Relaxed structures: R-3m Ba3Nb2O8(01-12) on P4/nmm LaCuOSe(102)

2 cells of Ba3Nb2O8(01-12) on 2 of LaCuOSe(102), with [01-1-1] along [010]; the film is strained by +2.1% and −0.8% in the plane and −0.7% along its normal. The learned potential PET-MAD placed the film on the substrate, for up to three pairs of terminations. DFT then relaxed up to 6 Å on each side of the interface, with the rest of the substrate held and the rest of the film rigid, and the same atoms of each slab alone.

The interface (24 Ba, 28 Cu, 28 La, 16 Nb, 92 O and 28 Se atoms), relaxed in r2SCAN+rVV10:
216
Lattice="8.0851 0 0 0 11.9122 0 0 0 53.76" pbc="T T F"
O 0 1.399 7.329
O 4.043 1.399 7.329
Se -0.001 9.895 7.688
Se 4.042 9.895 7.688
Cu 0.002 7.51 7.847
Cu 4.044 7.51 7.847
La 4.041 3.62 8.006
La 8.084 3.62 8.006
La 2.017 0.488 8.078
La 6.059 0.488 8.078
Se 2.021 6.237 8.085
Se 6.064 6.237 8.085
O 2.021 2.746 8.773
O 6.063 2.746 8.773
Cu 2.023 8.868 8.773
Cu 6.065 8.868 8.773
Cu 0.005 10.063 10.152
Cu 4.048 10.063 10.152
O -0.001 4.103 10.256
O 4.042 4.103 10.256
Se 0.002 0.611 10.712
Se 4.044 0.611 10.712
La 4.042 6.408 10.879
La 8.084 6.408 10.879
La 2.019 3.207 11.127
La 6.062 3.207 11.127
Se 2.024 8.999 11.237
Se 6.066 8.999 11.237
O 2.022 5.494 11.71
O 6.064 5.494 11.71
Cu 2.024 11.438 11.69
Cu 6.067 11.438 11.69
Cu 0 0.937 13.187
Cu 4.043 0.937 13.187
O 0 6.893 13.187
O 4.043 6.893 13.187
Se 0 3.389 13.674
Se 4.043 3.389 13.674
La 0 9.172 13.833
La 4.043 9.172 13.833
La 2.021 5.986 14.026
La 6.064 5.986 14.026
Se 2.021 11.77 14.185
Se 6.064 11.77 14.185
Cu 2.021 2.309 14.671
Cu 6.064 2.309 14.671
O 2.021 8.265 14.671
O 6.064 8.265 14.671
Cu 0 3.681 16.156
Cu 4.043 3.681 16.156
O 0 9.637 16.156
O 4.043 9.637 16.156
Se 0 6.133 16.642
Se 4.043 6.133 16.642
La 0 0.004 16.802
La 4.043 0.004 16.802
La 2.021 8.729 16.995
La 6.064 8.729 16.995
Se 2.021 2.601 17.154
Se 6.064 2.601 17.154
Cu 2.021 5.053 17.64
Cu 6.064 5.053 17.64
O 2.021 11.009 17.64
O 6.064 11.009 17.64
O 0 0.469 19.125
O 4.043 0.469 19.125
Cu 0 6.425 19.125
Cu 4.043 6.425 19.125
Se 0 8.876 19.611
Se 4.043 8.876 19.611
La 0 2.748 19.771
La 4.043 2.748 19.771
La 2.021 11.473 19.963
La 6.064 11.473 19.963
Se 2.021 5.345 20.123
Se 6.064 5.345 20.123
O 2.021 1.84 20.609
O 6.064 1.84 20.609
Cu 2.021 7.797 20.609
Cu 6.064 7.797 20.609
O 0.003 3.233 22.093
O 4.041 3.248 22.098
Cu 0.002 9.082 22.1
Cu 4.033 9.149 22.096
Se 4.043 11.62 22.516
Se 8.079 11.574 22.512
La -0.001 5.516 22.747
La 4.048 5.52 22.84
La 2.026 2.317 22.899
La 6.061 2.33 22.912
Se 2.038 8.072 23.124
Se 6.043 8.084 23.149
Cu 6.065 10.52 23.55
O 2.026 4.582 23.635
O 6.064 4.596 23.611
Cu 2.02 10.524 23.565
Cu 4.079 11.6 24.935
Cu 8.079 11.698 24.927
O 0.038 5.973 25.066
O 4.027 5.963 25.261
Se 0.023 2.25 25.595
Se 4.023 2.439 25.707
La 8.067 8.281 25.689
Cu 2.127 1.095 25.788
Cu 5.987 1.209 25.916
La 1.965 4.984 25.925
La 6.111 5.045 25.973
Se 2.071 10.666 26.061
Se 6.03 10.772 26.122
La 4.065 8.15 26.197
O 1.955 7.224 26.745
O 6.228 7.262 26.716
O 7.945 4.48 27.841
O 7.845 9.3 28.076
Ba 0.32 0.26 28.425
O 5.16 4.433 28.376
O 4.571 8.76 28.539
Ba 0.541 6.877 28.827
Nb 6.738 3.882 29.134
Nb 6.267 9.375 29.066
O 6.747 2.102 29.729
O 1.822 2.076 29.99
O 2.081 5.177 30.045
O 6.319 11.005 29.963
Ba 4.408 6.503 30.149
O 2.111 11.175 30.06
Ba 4.339 0.864 30.169
O 6.656 8.155 30.404
O 2.124 7.993 30.483
O 6.897 5.023 30.579
Nb 2.172 3.595 30.977
Nb 2.216 9.7 31.178
O 3.91 3.426 31.62
Ba 0.231 0.764 32.063
Ba 0.218 6.665 32.202
O 0.9 3.609 32.337
O 0.752 9.845 32.303
O 3.703 9.832 32.258
O 5.539 0.769 32.63
O 5.507 6.638 32.636
Ba 6.183 9.675 32.892
Ba 6.178 3.716 32.956
O 2.501 0.778 33.241
O 2.49 6.558 33.295
Nb 4.199 0.724 33.952
Nb 4.199 6.681 33.952
O 7.769 2.247 34.648
O 7.769 8.203 34.648
O 7.745 5.209 34.653
O 7.745 11.165 34.653
Ba 2.029 3.729 34.832
Ba 2.029 9.685 34.832
O 4.373 2.216 35.03
O 4.385 5.181 35.019
O 4.373 8.172 35.03
O 4.385 11.137 35.019
Nb 7.938 0.749 35.722
Nb 7.938 6.705 35.722
O 1.515 0.743 36.531
O 1.515 6.699 36.531
Ba 5.94 3.712 36.708
Ba 5.94 9.669 36.708
O 6.586 0.759 36.986
O 6.586 6.715 36.986
O 3.223 3.716 37.331
O 3.223 9.672 37.331
Ba 3.87 0.732 37.614
Ba 3.87 6.688 37.614
O 0.205 3.672 37.8
O 0.205 9.628 37.8
Nb 1.872 3.702 38.597
Nb 1.872 9.659 38.597
O 5.418 2.231 39.298
O 5.442 5.225 39.294
O 5.418 8.187 39.298
O 5.442 11.181 39.294
Ba 7.787 0.751 39.477
Ba 7.787 6.707 39.477
O 2.058 2.203 39.664
O 2.046 5.194 39.675
O 2.058 8.159 39.664
O 2.046 11.15 39.675
Nb 5.611 3.727 40.367
Nb 5.611 9.683 40.367
O 7.285 3.68 41.126
O 7.285 9.636 41.126
Ba 3.635 0.748 41.322
Ba 3.635 6.704 41.322
O 4.271 3.803 41.663
O 4.271 9.759 41.663
O 0.868 0.519 42.006
O 0.868 6.475 42.006
Ba 1.512 3.712 42.258
Ba 1.512 9.668 42.258
O 6.017 0.826 42.418
O 6.017 6.782 42.418
Nb 7.637 0.674 43.299
Nb 7.637 6.63 43.299
O 3.031 1.95 43.681
O 3.031 7.906 43.681
Ba 5.462 3.476 44.043
Ba 5.462 9.432 44.043
O 7.956 2.28 44.177
O 7.956 8.236 44.177
O 7.756 5.072 44.309
O 7.756 11.028 44.309
O 3.171 4.923 44.645
O 3.171 10.879 44.645
Nb 3.379 0.806 45.118
Nb 3.379 6.762 45.118
O 5.079 1.32 45.531
O 5.079 7.276 45.531
Ba 1.246 3.624 45.876
Ba 1.246 9.58 45.876
O 2.176 1.284 46.42
O 2.176 7.24 46.42

The strained slab of R-3m Ba3Nb2O8(01-12) alone (24 Ba, 16 Nb and 64 O atoms), relaxed in r2SCAN+rVV10:
104
Lattice="8.0851 0 0 0 11.9122 0 0 0 32" pbc="T T F"
O 7.578 3.176 6.722
O 7.578 9.131 6.722
Ba 0.465 0.86 7.289
Ba 0.465 6.816 7.289
O 4.697 3.21 7.664
O 4.697 9.166 7.665
Nb 6.415 3.671 8.05
Nb 6.415 9.627 8.05
O 6.644 5.501 8.541
O 6.644 11.457 8.541
O 2.044 5.37 8.861
O 2.044 11.327 8.861
O 1.843 2.204 8.987
O 1.843 8.16 8.987
Ba 4.345 1.009 9.145
Ba 4.345 6.966 9.145
O 6.777 2.514 9.468
O 6.777 8.47 9.468
Nb 2.166 3.809 9.862
Nb 2.166 9.765 9.862
O 3.776 3.643 10.762
O 3.776 9.599 10.762
Ba 0.222 0.775 10.906
Ba 0.222 6.731 10.906
O 0.845 3.951 11.149
O 0.845 9.907 11.149
O 5.552 0.687 11.512
O 5.552 6.644 11.512
Ba 6.184 3.737 11.839
Ba 6.184 9.693 11.839
O 2.537 0.762 12.038
O 2.537 6.718 12.038
Nb 4.206 0.75 12.799
Nb 4.206 6.707 12.799
O 7.776 2.273 13.496
O 7.752 5.235 13.5
O 7.776 8.229 13.496
O 7.752 11.191 13.5
Ba 2.035 3.755 13.679
Ba 2.035 9.711 13.679
O 4.38 2.242 13.877
O 4.392 5.207 13.866
O 4.38 8.198 13.877
O 4.392 11.163 13.866
Nb 7.945 0.775 14.569
Nb 7.945 6.731 14.569
O 1.522 0.769 15.378
O 1.522 6.725 15.378
Ba 5.947 3.738 15.555
Ba 5.947 9.695 15.555
O 6.593 0.785 15.833
O 6.593 6.742 15.833
O 3.23 3.742 16.178
O 3.23 9.698 16.178
Ba 3.877 0.758 16.461
Ba 3.877 6.714 16.461
O 0.211 3.698 16.647
O 0.211 9.654 16.647
Nb 1.879 3.728 17.444
Nb 1.879 9.684 17.444
O 5.425 2.256 18.145
O 5.449 5.251 18.141
O 5.425 8.213 18.145
O 5.449 11.207 18.141
Ba 7.793 0.777 18.324
Ba 7.793 6.733 18.324
O 2.065 2.229 18.512
O 2.053 5.22 18.523
O 2.065 8.185 18.512
O 2.053 11.176 18.523
Nb 5.618 3.753 19.215
Nb 5.618 9.709 19.215
O 7.292 3.706 19.973
O 7.292 9.662 19.973
Ba 3.642 0.774 20.169
Ba 3.642 6.73 20.169
O 4.278 3.829 20.51
O 4.278 9.785 20.51
O 0.875 0.545 20.853
O 0.875 6.501 20.853
Ba 1.519 3.738 21.105
Ba 1.519 9.694 21.105
O 6.024 0.852 21.265
O 6.024 6.808 21.265
Nb 7.644 0.7 22.146
Nb 7.644 6.656 22.146
O 3.038 1.976 22.528
O 3.038 7.932 22.528
Ba 5.469 3.502 22.89
Ba 5.469 9.458 22.89
O 7.963 2.306 23.024
O 7.963 8.262 23.024
O 7.763 5.098 23.156
O 7.763 11.054 23.156
O 3.178 4.949 23.492
O 3.178 10.905 23.492
Nb 3.386 0.832 23.965
Nb 3.386 6.788 23.965
O 5.086 1.346 24.379
O 5.086 7.302 24.379
Ba 1.253 3.65 24.723
Ba 1.253 9.606 24.723
O 2.183 1.31 25.267
O 2.183 7.266 25.267
